Relaxed crystal structures

InZrTe (P4/nmm), relaxed in r2SCAN+rVV10:
{"group": "P4/nmm", "origin": 2, "cell": {"a": 4.021, "c": 8.907}, "sites": [["In", "2a", 0.75, 0.25, 0], ["Zr", "2c", 0.25, 0.25, 0.2709], ["Te", "2c", 0.25, 0.25, 0.623]]}

InNbTe2 (P-6m2), relaxed in r2SCAN+rVV10:
{"group": "P-6m2", "cell": {"a": 3.691, "c": 8.845}, "sites": [["In", "1e", "2/3", "1/3", 0], ["Nb", "1d", "1/3", "2/3", 0.5], ["Te", "2g", 0, 0, 0.2948]]}

In5As3Te2 (P3m1), relaxed in r2SCAN+rVV10:
{"group": "P3m1", "cell": {"a": 4.363, "c": 18.665}, "sites": [["Te", "1a", 0, 0, 0], ["In", "1b", "1/3", "2/3", 0.0715], ["As", "1b", "1/3", "2/3", 0.2116], ["In", "1c", "2/3", "1/3", 0.2577], ["As", "1c", "2/3", "1/3", 0.3984], ["In", "1a", 0, 0, 0.4445], ["As", "1a", 0, 0, 0.5854], ["In", "1b", "1/3", "2/3", 0.6306], ["Te", "1b", "1/3", "2/3", 0.7807], ["In", "1c", "2/3", "1/3", 0.8662]]}

InZr3Te6 (P-31m), relaxed in r2SCAN+rVV10:
{"group": "P-31m", "cell": {"a": 6.914, "c": 8.214}, "sites": [["Zr", "1a", 0, 0, 0], ["Zr", "2c", "1/3", "2/3", 0], ["Te", "6k", 0.3356, 0, 0.2172], ["In", "1b", 0, 0, 0.5]]}

In11P8Te4 (P-42m), relaxed in r2SCAN+rVV10:
{"group": "P-42m", "cell": {"a": 5.998, "c": 18.31}, "sites": [["In", "1a", 0, 0, 0], ["Te", "4n", 0.2852, 0.2852, 0.0845], ["In", "4m", 0, 0.5, 0.1848], ["P", "4n", 0.2483, 0.2483, 0.7374], ["In", "2g", 0, 0, 0.3432], ["In", "2h", 0.5, 0.5, 0.3416], ["P", "4n", 0.2508, 0.2508, 0.4209], ["In", "2f", 0.5, 0, 0.5]]}

In19P14Te7 (P31m), relaxed in r2SCAN+rVV10:
{"group": "P31m", "cell": {"a": 7.335, "c": 24.412}, "sites": [["In", "1a", 0, 0, 0], ["Te", "1a", 0, 0, 0.1285], ["Te", "2b", "1/3", "2/3", 0.119], ["In", "3c", 0.3479, 0, 0.1796], ["P", "3c", 0.3338, 0, 0.283], ["In", "3c", 0.6669, 0, 0.3168], ["P", "3c", 0.6671, 0, 0.421], ["In", "1a", 0, 0, 0.4547], ["In", "2b", "1/3", "2/3", 0.454], ["P", "1a", 0, 0, 0.5596], ["P", "2b", "1/3", "2/3", 0.5586], ["In", "3c", 0.3348, 0, 0.5921], ["P", "3c", 0.3369, 0, 0.6975], ["In", "1a", 0, 0, 0.7238], ["In", "2b", "1/3", "2/3", 0.732], ["Te", "1a", 0, 0, 0.8414], ["P", "2b", "1/3", "2/3", 0.8366], ["In", "3c", 0.6255, 0, 0.8812], ["Te", "3c", 0.6273, 0, 0.9929]]}

In19P15Te6 (P31m), relaxed in r2SCAN+rVV10:
{"group": "P31m", "cell": {"a": 7.281, "c": 24.186}, "sites": [["In", "1a", 0, 0, 0], ["Te", "1a", 0, 0, 0.1307], ["Te", "2b", "1/3", "2/3", 0.1183], ["In", "3c", 0.3495, 0, 0.1803], ["P", "3c", 0.3342, 0, 0.2843], ["In", "3c", 0.6666, 0, 0.3195], ["P", "3c", 0.6668, 0, 0.4241], ["In", "1a", 0, 0, 0.459], ["In", "2b", "1/3", "2/3", 0.4592], ["P", "1a", 0, 0, 0.5635], ["P", "2b", "1/3", "2/3", 0.564], ["In", "3c", 0.3324, 0, 0.5991], ["P", "3c", 0.3317, 0, 0.7042], ["In", "1a", 0, 0, 0.741], ["In", "2b", "1/3", "2/3", 0.7383], ["P", "1a", 0, 0, 0.8467], ["P", "2b", "1/3", "2/3", 0.8426], ["In", "3c", 0.6614, 0, 0.8794], ["Te", "3c", 0.6261, 0, 0.9936]]}

In8As6Te3 (P31m), relaxed in r2SCAN+rVV10:
{"group": "P31m", "cell": {"a": 7.498, "c": 21.14}, "sites": [["In", "1a", 0, 0, 0], ["Te", "1a", 0, 0, 0.1465], ["Te", "2b", "1/3", "2/3", 0.1302], ["In", "3c", 0.3507, 0, 0.1983], ["As", "3c", 0.334, 0, 0.3213], ["In", "3c", 0.6664, 0, 0.3633], ["As", "3c", 0.667, 0, 0.4868], ["In", "1a", 0, 0, 0.5287], ["In", "2b", "1/3", "2/3", 0.5289], ["As", "1a", 0, 0, 0.6521], ["As", "2b", "1/3", "2/3", 0.6526], ["In", "3c", 0.3327, 0, 0.6944], ["As", "3c", 0.3297, 0, 0.818], ["In", "3c", 0.6614, 0, 0.8601], ["Te", "3c", 0.6357, 0, 0.9906]]}

In19As14Te7 (P31m), relaxed in r2SCAN+rVV10:
{"group": "P31m", "cell": {"a": 7.529, "c": 24.903}, "sites": [["In", "1a", 0, 0, 0], ["Te", "1a", 0, 0, 0.1242], ["Te", "2b", "1/3", "2/3", 0.1138], ["In", "3c", 0.3486, 0, 0.1708], ["As", "3c", 0.3336, 0, 0.2755], ["In", "3c", 0.6665, 0, 0.3102], ["As", "3c", 0.667, 0, 0.4158], ["In", "1a", 0, 0, 0.4504], ["In", "2b", "1/3", "2/3", 0.4499], ["As", "1a", 0, 0, 0.5564], ["As", "2b", "1/3", "2/3", 0.5558], ["In", "3c", 0.3341, 0, 0.5904], ["As", "3c", 0.3365, 0, 0.6972], ["In", "1a", 0, 0, 0.7256], ["In", "2b", "1/3", "2/3", 0.7325], ["Te", "1a", 0, 0, 0.8417], ["As", "2b", "1/3", "2/3", 0.8382], ["In", "3c", 0.6352, 0, 0.8822], ["Te", "3c", 0.6362, 0, 0.9919]]}

In19As14Te7 (P31m), relaxed in r2SCAN:
{"group": "P31m", "cell": {"a": 7.566, "c": 25.126}, "sites": [["In", "1a", 0, 0, 0], ["Te", "1a", 0, 0, 0.1264], ["Te", "2b", "1/3", "2/3", 0.1188], ["In", "3c", 0.3457, 0, 0.1748], ["As", "3c", 0.3343, 0, 0.2794], ["In", "1a", 0, 0, 0.3135], ["In", "2b", "1/3", "2/3", 0.3145], ["As", "1a", 0, 0, 0.4186], ["As", "2b", "1/3", "2/3", 0.4193], ["In", "3c", 0.6672, 0, 0.4534], ["As", "3c", 0.6675, 0, 0.5589], ["In", "3c", 0.3345, 0, 0.5928], ["As", "3c", 0.3364, 0, 0.6988], ["In", "1a", 0, 0, 0.7272], ["In", "2b", "1/3", "2/3", 0.7341], ["Te", "1a", 0, 0, 0.8427], ["As", "2b", "1/3", "2/3", 0.8395], ["In", "3c", 0.6353, 0, 0.8831], ["Te", "3c", 0.6379, 0, 0.992]]}

In19As14Te7 (P31m), relaxed in r2SCAN+rVV10:
{"group": "P31m", "cell": {"a": 7.511, "c": 24.899}, "sites": [["In", "2b", "1/3", "2/3", 0], ["Te", "1a", 0, 0, 0.0971], ["As", "2b", "1/3", "2/3", 0.1067], ["In", "3c", 0.3432, 0, 0.1449], ["As", "3c", 0.3299, 0, 0.2505], ["In", "3c", 0.6613, 0, 0.2842], ["Te", "3c", 0.7036, 0, 0.3973], ["In", "2b", "1/3", "2/3", 0.4368], ["As", "1a", 0, 0, 0.5218], ["As", "2b", "1/3", "2/3", 0.5411], ["In", "3c", 0.3111, 0, 0.5694], ["As", "3c", 0.3321, 0, 0.6766], ["In", "1a", 0, 0, 0.7109], ["In", "2b", "1/3", "2/3", 0.7096], ["As", "1a", 0, 0, 0.817], ["As", "2b", "1/3", "2/3", 0.817], ["In", "3c", 0.6659, 0, 0.8497], ["Te", "3c", 0.709, 0, 0.964]]}
